Relaxed structures from a DFT study of the aqueous cleavage of the Hf-O bond of HfF3-OSi(OH)3 (a cluster model of a silicate of Hf) by HF; 3 further explicit waters

They can include metastable forms and fragments. Learned potentials proposed many of the starting structures.

The reactants' complex (4 F, 10 H, 1 Hf, 7 O and 1 Si atoms, singlet), relaxed in B3LYP-D4 in a continuum of water:
23
pbc="F F F"
O -0.603 -1.751 -1.963
Si -1.443 -1.193 -0.649
O -2.438 -2.418 -0.212
O -2.38 0.104 -0.992
O -0.293 -0.827 0.415
Hf 1.649 -0.426 0.831
F 3.568 -0.01 0.487
F 1.997 -1.946 2.041
F 1.291 0.876 2.317
F -1.067 2.424 -0.345
O 1.92 -1.709 -1.013
O -0.884 2.412 2.011
O 1.353 1.302 -0.61
H -1.057 -2.174 -2.706
H -3.188 -2.224 0.37
H -1.98 0.986 -0.835
H -1.019 2.427 0.742
H 2.67 -1.585 -1.616
H 1.105 -1.837 -1.561
H -0.097 1.849 2.217
H -1.647 1.974 2.423
H 0.491 1.784 -0.609
H 2.053 1.962 -0.743

The products' complex (4 F, 10 H, 1 Hf, 7 O and 1 Si atoms, singlet), relaxed in B3LYP-D4 in a continuum of water:
23
pbc="F F F"
O 0.865 -0.435 2.104
Si 0.406 1.122 2.032
O 1.424 2.11 1.241
O 0.361 1.752 3.537
O -1.09 1.102 1.32
Hf -0.793 -2.014 -1.467
F -1.582 -3.684 -0.768
F 0.729 -1.852 -0.137
F 0.396 -2.905 -2.769
F -2.209 -1.621 -2.807
O -0.188 0.065 -1.93
O 2.081 1.257 -1.263
O -2.072 -1.028 0.096
H 0.826 -0.988 1.289
H 1.699 1.856 0.326
H -0.233 1.359 4.194
H 2.827 0.635 -1.243
H -0.671 0.642 -2.541
H 0.674 0.513 -1.688
H 2.341 1.95 -1.893
H -1.5 1.939 1.052
H -2.551 -1.563 0.748
H -1.739 -0.212 0.567

An intermediate (4 F, 10 H, 1 Hf, 7 O and 1 Si atoms, singlet), relaxed in B3LYP-D4 in a continuum of water:
23
pbc="F F F"
O 3.07 0.339 -1.572
Si 1.589 0.479 -0.894
O 0.517 1.127 -1.997
O 1.766 1.516 0.378
O 0.905 -0.853 -0.363
Hf -0.318 -2.357 0.311
F 1.165 -3.201 1.352
F -1.654 -3.523 1.26
F -0.11 -3.561 -1.251
F -1.939 -1.434 -0.618
O -0.816 1.661 1.395
O -0.74 -0.957 2.053
O -1.856 1.051 -0.907
H 3.165 -0.141 -2.409
H 0.776 1.91 -2.509
H 2.295 2.32 0.263
H -1.979 0.042 -0.809
H -1.118 2.363 1.991
H 0.132 1.837 1.191
H -0.802 0.023 1.897
H -1.438 -1.19 2.686
H -1.017 1.161 -1.465
H -1.592 1.388 0.016

An intermediate (4 F, 10 H, 1 Hf, 7 O and 1 Si atoms, singlet), relaxed in B3LYP-D4 in a continuum of water:
23
pbc="F F F"
O -3.086 -0.931 0.913
Si -1.651 -1.134 0.171
O -1.869 -1.694 -1.34
O -0.829 -2.111 1.17
O -0.815 0.31 0.016
Hf 0.365 1.414 -1.594
F -1.255 2.315 -2.268
F -0.03 -0.267 -2.638
F 1.616 2.217 -2.878
F 0.667 2.769 -0.148
O -0.234 1.593 2.169
O 2.092 0.264 -0.76
O 1.861 -1.831 0.877
H -3.81 -0.505 0.43
H -1.251 -1.344 -2.018
H 0.158 -2.096 1.1
H 0.174 2.336 1.683
H -0.646 0.783 0.911
H 2.321 -2.614 0.532
H 2.926 0.712 -0.545
H 2.006 -0.52 -0.146
H 2.287 -1.643 1.73
H -0.996 1.977 2.632

An intermediate (4 F, 10 H, 1 Hf, 7 O and 1 Si atoms, singlet), relaxed in B3LYP-D4 in a continuum of water:
23
pbc="F F F"
O -0.816 0.836 1.333
Si 0.075 -0.56 1.718
O -0.786 -1.897 1.356
O 0.356 -0.581 3.318
O 1.322 -0.443 0.732
Hf 2.295 0.637 -0.722
F 3.296 1.783 0.542
F 2.471 1.934 -2.22
F 0.51 2.018 -0.251
F 3.789 -0.564 -1.135
O -1.207 -1.715 -1.461
O 0.918 -0.396 -2.115
O -2.871 0.387 -0.837
H -1.339 1.31 2.002
H -1.522 -2.183 1.92
H 0.837 0.147 3.742
H -1.874 -0.993 -1.356
H -1.078 -2.033 -0.544
H -2.3 0.685 -0.106
H -0.145 1.601 0.463
H 0.842 -0.156 -3.052
H -2.868 1.123 -1.468
H 0.094 -0.941 -1.859
